Relaxed structures: Pm-3m SmRh(111) on R-3m YOF(0001)

4 cells of SmRh(111) on 7 of YOF(0001), with [1-10] along [41-50]; the film is strained by +2.1% and +2.1% in the plane and −1.9% along its normal. The learned potential PET-MAD placed the film on the substrate, for up to three pairs of terminations. DFT then relaxed up to 6 Å on each side of the interface, with the rest of the substrate held and the rest of the film rigid, and the same atoms of each slab alone.

The interface (42 F, 42 O, 24 Rh, 24 Sm and 42 Y atoms), relaxed in r2SCAN+rVV10:
174
Lattice="-1.893 9.8364 0 -7.5721 -6.5576 0 0 0 43.2" pbc="T T F"
F -7.569 -2.182 6.902
F -3.784 -2.182 6.902
F -5.677 1.097 6.902
F -1.891 1.097 6.902
F -7.569 4.375 6.902
F -3.784 4.375 6.902
F -1.891 7.654 6.902
Y -7.572 -4.372 7.965
Y -5.679 -1.093 7.965
Y -1.893 -1.093 7.965
Y -7.572 2.186 7.965
Y -3.786 2.185 7.965
Y -5.679 5.464 7.965
Y -1.893 5.464 7.965
O -5.678 -3.279 8.536
O -7.571 0 8.536
O -3.784 0 8.536
O -9.464 3.279 8.536
O -5.678 3.279 8.536
O -1.892 3.279 8.536
O -3.784 6.558 8.536
O -7.572 -4.371 10.221
O -5.678 -1.092 10.221
O -1.893 -1.092 10.221
O -7.572 2.186 10.221
O -3.785 2.186 10.221
O -5.678 5.465 10.221
O -1.893 5.465 10.221
Y -5.68 -3.278 10.784
Y -7.573 0 10.784
Y -3.787 0 10.784
Y -0.001 0.001 10.784
Y -5.68 3.279 10.784
Y -1.894 3.279 10.784
Y -3.787 6.558 10.784
F -7.572 -2.186 11.843
F -3.786 -2.186 11.843
F -5.679 1.093 11.843
F -1.893 1.093 11.843
F -7.572 4.372 11.843
F -3.786 4.372 11.843
F -1.893 7.65 11.843
F -5.679 -3.279 13.199
F -7.572 0 13.199
F -3.786 0 13.199
F 0 0 13.199
F -5.679 3.279 13.199
F -1.893 3.279 13.199
F -3.786 6.558 13.199
Y -7.572 -2.186 14.245
Y -3.786 -2.186 14.245
Y -5.679 1.093 14.245
Y -1.893 1.093 14.245
Y -7.572 4.372 14.245
Y -3.786 4.372 14.245
Y -1.893 7.65 14.245
O -7.572 -4.372 14.801
O -5.679 -1.093 14.801
O -1.893 -1.093 14.801
O -7.572 2.186 14.801
O -3.786 2.186 14.801
O -5.679 5.465 14.801
O -1.893 5.465 14.801
O -7.572 -2.186 16.518
O -3.786 -2.186 16.518
O -5.679 1.093 16.518
O -1.893 1.093 16.518
O -7.572 4.372 16.518
O -3.786 4.372 16.518
O -1.893 7.65 16.518
Y -7.572 -4.372 17.074
Y -5.679 -1.093 17.074
Y -1.893 -1.093 17.074
Y -7.572 2.186 17.074
Y -3.786 2.186 17.074
Y -5.679 5.465 17.074
Y -1.893 5.465 17.074
F -5.679 -3.279 18.12
F -7.572 0 18.12
F -3.786 0 18.12
F 0 0 18.12
F -5.679 3.279 18.12
F -1.893 3.279 18.12
F -3.786 6.558 18.12
F -7.574 -4.357 19.48
F -5.694 -1.091 19.482
F -1.901 -1.088 19.471
F -7.56 2.194 19.484
F -3.775 2.171 19.484
F -1.894 5.434 19.485
F -5.677 5.483 19.477
Y -7.559 -0.03 20.529
Y -3.778 0.027 20.524
Y -9.416 3.299 20.515
Y -5.713 3.275 20.533
Y -3.82 6.55 20.474
Y -5.689 -3.249 20.565
Y -1.885 3.262 20.55
O -1.897 7.635 21.012
O -7.589 -2.202 21.142
O -3.802 -2.138 21.094
O -5.682 1.088 21.09
O -1.85 1.07 21.097
O -3.804 4.331 21.072
O -7.555 4.437 21.078
O -3.851 6.511 22.686
O -7.537 -0.003 22.794
O -3.797 0.098 22.807
O -5.778 3.239 22.801
O -9.327 3.268 22.775
O -5.659 -3.233 22.891
O -1.932 3.247 22.852
Y -1.955 7.614 23.215
Y -3.794 4.377 23.297
Y -3.736 -2.139 23.364
Y -1.814 1.023 23.359
Y -5.678 1.08 23.363
Y -7.552 4.456 23.438
Y -7.613 -2.166 23.484
F -1.81 -1.118 24.106
F -7.629 -4.42 24.405
F -2.009 5.596 24.358
F -5.54 -1.023 24.518
F -5.494 5.293 24.552
F -4.224 2.532 24.754
F -8.194 1.515 24.963
Rh -3.065 0.995 26.295
Rh -7.779 3.321 26.317
Rh -4.582 6.98 26.322
Rh -7.649 -1.915 26.533
Sm -5.205 3.716 26.705
Sm -4.754 -1.214 26.833
Sm -0.498 1.935 26.793
Sm -1.652 6.877 26.773
Rh -1.609 -0.779 27.85
Rh -5.353 -4.066 27.859
Rh -6.389 0.902 28.016
Rh -2.596 4.156 27.967
Sm -3.482 1.44 28.86
Sm -8.214 3.043 28.893
Sm -4.52 6.387 28.878
Sm -7.358 -1.87 29.042
Rh -5.374 3.619 29.776
Rh -1.677 6.912 29.807
Rh -4.525 -1.311 29.853
Rh -0.673 1.909 29.853
Sm -1.645 -0.762 30.739
Sm -5.415 -4.078 30.765
Sm -6.347 0.898 30.791
Sm -2.631 4.176 30.785
Rh -7.327 -1.852 31.852
Rh -3.541 1.427 31.852
Rh -8.273 3.066 31.852
Rh -4.487 6.345 31.852
Sm -4.487 -1.308 32.751
Sm -0.701 1.971 32.751
Sm -5.434 3.61 32.751
Sm -1.648 6.889 32.751
Rh -5.435 -4.04 33.788
Rh -1.649 -0.762 33.788
Rh -6.382 0.878 33.788
Rh -2.596 4.157 33.788
Sm -7.327 -1.854 34.638
Sm -3.541 1.424 34.638
Sm -8.274 3.064 34.638
Sm -4.487 6.343 34.638
Rh -4.494 -1.307 35.517
Rh -0.708 1.971 35.517
Rh -5.441 3.611 35.517
Rh -1.655 6.89 35.517
Sm -5.435 -4.04 36.484
Sm -1.649 -0.761 36.484
Sm -6.382 0.878 36.484
Sm -2.596 4.157 36.484

The strained slab of Pm-3m SmRh(111) alone (24 Rh and 24 Sm atoms), relaxed in r2SCAN+rVV10:
48
Lattice="-1.893 9.8364 0 -7.5721 -6.5576 0 0 0 23.04" pbc="T T F"
Rh -7.76 -1.946 6.447
Rh -4.49 6.731 6.447
Rh -3.409 1.198 6.456
Rh -7.9 3.1 6.457
Sm -4.63 -1.305 6.833
Sm -0.668 1.881 6.827
Sm -5.3 3.632 6.834
Sm -1.664 6.961 6.832
Rh -5.418 -4.075 7.886
Rh -1.661 -0.759 7.91
Rh -6.382 0.893 7.899
Rh -2.627 4.138 7.92
Sm -7.367 -1.866 8.943
Sm -4.505 6.358 8.946
Sm -3.541 1.405 8.961
Sm -8.247 3.063 8.962
Rh -4.547 -1.323 9.835
Rh -0.7 1.932 9.83
Rh -5.4 3.612 9.825
Rh -1.666 6.901 9.83
Sm -5.445 -4.03 10.781
Sm -1.656 -0.758 10.782
Sm -6.389 0.881 10.785
Sm -2.606 4.167 10.785
Rh -7.336 -1.831 11.874
Rh -3.55 1.448 11.874
Rh -8.283 3.087 11.874
Rh -4.497 6.366 11.874
Sm -4.497 -1.287 12.774
Sm -0.711 1.992 12.774
Sm -5.443 3.631 12.774
Sm -1.657 6.91 12.774
Rh -5.445 -4.019 13.81
Rh -1.659 -0.741 13.81
Rh -6.391 0.899 13.81
Rh -2.605 4.178 13.81
Sm -7.337 -1.834 14.661
Sm -3.551 1.445 14.661
Sm -8.283 3.085 14.661
Sm -4.497 6.363 14.661
Rh -4.504 -1.286 15.539
Rh -0.718 1.992 15.539
Rh -5.45 3.632 15.539
Rh -1.664 6.911 15.539
Sm -5.445 -4.019 16.506
Sm -1.659 -0.74 16.506
Sm -6.391 0.899 16.506
Sm -2.606 4.178 16.506

The interface (42 F, 42 O, 24 Rh, 24 Sm and 42 Y atoms), relaxed in r2SCAN+rVV10:
174
Lattice="-1.893 9.8364 0 -7.5721 -6.5576 0 0 0 43.2" pbc="T T F"
F -7.569 -2.182 6.647
F -3.784 -2.182 6.647
F -5.677 1.097 6.647
F -1.891 1.097 6.647
F -7.569 4.375 6.647
F -3.784 4.375 6.647
F -1.891 7.654 6.647
Y -7.572 -4.372 7.71
Y -5.679 -1.093 7.71
Y -1.893 -1.093 7.71
Y -7.572 2.186 7.71
Y -3.786 2.185 7.71
Y -5.679 5.464 7.71
Y -1.893 5.464 7.71
O -5.678 -3.279 8.281
O -7.571 0 8.281
O -3.784 0 8.281
O -9.464 3.279 8.281
O -5.678 3.279 8.281
O -1.892 3.279 8.281
O -3.784 6.558 8.281
O -7.572 -4.371 9.966
O -5.678 -1.092 9.966
O -1.893 -1.092 9.966
O -7.572 2.186 9.966
O -3.785 2.186 9.966
O -5.678 5.465 9.966
O -1.893 5.465 9.966
Y -5.68 -3.278 10.528
Y -7.573 0 10.528
Y -3.787 0 10.528
Y -0.001 0.001 10.528
Y -5.68 3.279 10.528
Y -1.894 3.279 10.528
Y -3.787 6.558 10.528
F -7.572 -2.186 11.588
F -3.786 -2.186 11.588
F -5.679 1.093 11.588
F -1.893 1.093 11.588
F -7.572 4.372 11.588
F -3.786 4.372 11.588
F -1.893 7.65 11.588
F -5.679 -3.279 12.944
F -7.572 0 12.944
F -3.786 0 12.944
F 0 0 12.944
F -5.679 3.279 12.944
F -1.893 3.279 12.944
F -3.786 6.558 12.944
Y -7.572 -2.186 13.99
Y -3.786 -2.186 13.99
Y -5.679 1.093 13.99
Y -1.893 1.093 13.99
Y -7.572 4.372 13.99
Y -3.786 4.372 13.99
Y -1.893 7.65 13.99
O -7.572 -4.372 14.546
O -5.679 -1.093 14.546
O -1.893 -1.093 14.546
O -7.572 2.186 14.546
O -3.786 2.186 14.546
O -5.679 5.465 14.546
O -1.893 5.465 14.546
O -7.572 -2.186 16.263
O -3.786 -2.186 16.263
O -5.679 1.093 16.263
O -1.893 1.093 16.263
O -7.572 4.372 16.263
O -3.786 4.372 16.263
O -1.893 7.65 16.263
Y -7.572 -4.372 16.819
Y -5.679 -1.093 16.819
Y -1.893 -1.093 16.819
Y -7.572 2.186 16.819
Y -3.786 2.186 16.819
Y -5.679 5.465 16.819
Y -1.893 5.465 16.819
F -5.679 -3.279 17.865
F -7.572 0 17.865
F -3.786 0 17.865
F 0 0 17.865
F -5.679 3.279 17.865
F -1.893 3.279 17.865
F -3.786 6.558 17.865
F -7.567 -4.375 19.233
F -5.684 -1.081 19.233
F -1.885 -1.097 19.221
F -7.56 2.186 19.224
F -3.791 2.174 19.227
F -5.68 5.469 19.224
F -1.885 5.455 19.229
Y -3.779 6.561 20.25
Y -5.66 -3.281 20.273
Y -7.555 0.013 20.296
Y -3.813 0.004 20.289
Y -9.447 3.264 20.258
Y -5.676 3.27 20.3
Y -1.901 3.267 20.252
O -7.568 -2.188 20.837
O -3.786 -2.171 20.823
O -1.895 1.062 20.825
O -7.551 4.371 20.84
O -3.794 4.356 20.819
O -1.87 7.645 20.826
O -5.686 1.115 20.877
O -3.774 6.557 22.448
O -5.635 -3.293 22.531
O -9.42 3.271 22.497
O -1.916 3.254 22.483
O -7.545 0.017 22.573
O -3.851 -0.001 22.561
O -5.667 3.283 22.626
Y -1.852 1.057 23.047
Y -7.616 -2.214 23.054
Y -3.759 -2.186 23.089
Y -7.598 4.4 23.097
Y -3.751 4.38 23.072
Y -1.912 7.643 23.095
Y -5.685 1.088 23.204
F -7.587 -4.361 24.026
F -1.903 -1.115 23.993
F -1.962 5.505 24.07
F -5.813 -1.278 24.274
F -3.632 2.064 24.267
F -7.631 2.284 24.256
F -5.275 5.635 24.325
Sm -6.526 -1.886 26.602
Sm -3.085 1.45 26.607
Sm -7.688 2.789 26.634
Sm -3.994 6.141 26.554
Rh -4.847 -4.161 27.58
Rh -5.768 0.766 27.586
Rh -2.032 4.025 27.586
Rh -2.927 8.914 27.55
Sm -7.681 -4.708 28.395
Sm -3.805 -1.403 28.508
Sm -8.669 0.132 28.473
Sm -4.896 3.505 28.55
Rh -6.703 -1.971 29.392
Rh -2.946 1.323 29.422
Rh -7.697 2.921 29.442
Rh -3.911 6.208 29.392
Sm -4.868 -4.149 30.425
Sm -5.799 0.728 30.445
Sm -1.998 3.998 30.423
Sm -2.911 8.951 30.411
Rh -7.683 -4.726 31.291
Rh -3.879 -1.448 31.335
Rh -8.637 0.177 31.322
Rh -4.848 3.474 31.351
Sm -6.738 -2.005 32.429
Sm -2.952 1.274 32.429
Sm -7.684 2.913 32.429
Sm -3.898 6.192 32.429
Rh -4.846 -4.193 33.36
Rh -1.06 -0.914 33.36
Rh -5.793 0.725 33.36
Rh -2.007 4.004 33.36
Sm -7.683 -4.74 34.238
Sm -3.897 -1.461 34.238
Sm -8.629 0.179 34.238
Sm -4.843 3.457 34.238
Rh -6.74 -2.002 35.266
Rh -2.954 1.277 35.266
Rh -7.686 2.917 35.266
Rh -3.9 6.195 35.266
Sm -5.789 0.723 36.243
Sm -2.003 4.002 36.243
Sm -6.735 5.641 36.243
Sm -2.949 8.92 36.243
Rh -7.681 -4.745 36.745
Rh -3.895 -1.466 36.745
Rh -8.627 0.173 36.745
Rh -4.841 3.452 36.745

The strained slab of Pm-3m SmRh(111) alone (24 Rh and 24 Sm atoms), relaxed in r2SCAN+rVV10:
48
Lattice="-1.893 9.8364 0 -7.5721 -6.5576 0 0 0 23.04" pbc="T T F"
Sm -6.68 -2.016 6.373
Sm -2.894 1.263 6.373
Sm -7.627 2.903 6.373
Sm -3.841 6.181 6.373
Rh -5.735 0.717 7.355
Rh -1.949 3.996 7.355
Rh -6.681 5.635 7.355
Rh -2.895 8.914 7.355
Sm -7.628 -4.751 8.246
Sm -3.842 -1.473 8.246
Sm -8.575 0.167 8.246
Sm -4.788 3.446 8.246
Rh -6.679 -2.012 9.127
Rh -2.893 1.267 9.127
Rh -7.625 2.906 9.127
Rh -3.839 6.185 9.127
Sm -5.735 0.712 10.184
Sm -1.949 3.99 10.184
Sm -6.682 5.63 10.184
Sm -2.896 8.909 10.184
Rh -7.631 -4.76 11.088
Rh -3.845 -1.481 11.088
Rh -8.577 0.158 11.088
Rh -4.791 3.437 11.088
Sm -6.685 -2.033 12.182
Sm -2.899 1.245 12.182
Sm -7.631 2.885 12.182
Sm -3.846 6.164 12.182
Rh -5.74 0.697 13.113
Rh -1.954 3.976 13.113
Rh -6.687 5.615 13.113
Rh -2.901 8.894 13.113
Sm -7.63 -4.768 13.992
Sm -3.844 -1.489 13.992
Sm -8.577 0.15 13.992
Sm -4.791 3.429 13.992
Rh -6.687 -2.03 15.019
Rh -2.901 1.249 15.019
Rh -7.633 2.888 15.019
Rh -3.847 6.167 15.019
Sm -5.736 0.694 15.996
Sm -1.95 3.973 15.996
Sm -6.683 5.613 15.996
Sm -2.897 8.892 15.996
Rh -7.628 -4.774 16.498
Rh -3.842 -1.495 16.498
Rh -8.575 0.145 16.498
Rh -4.789 3.423 16.498
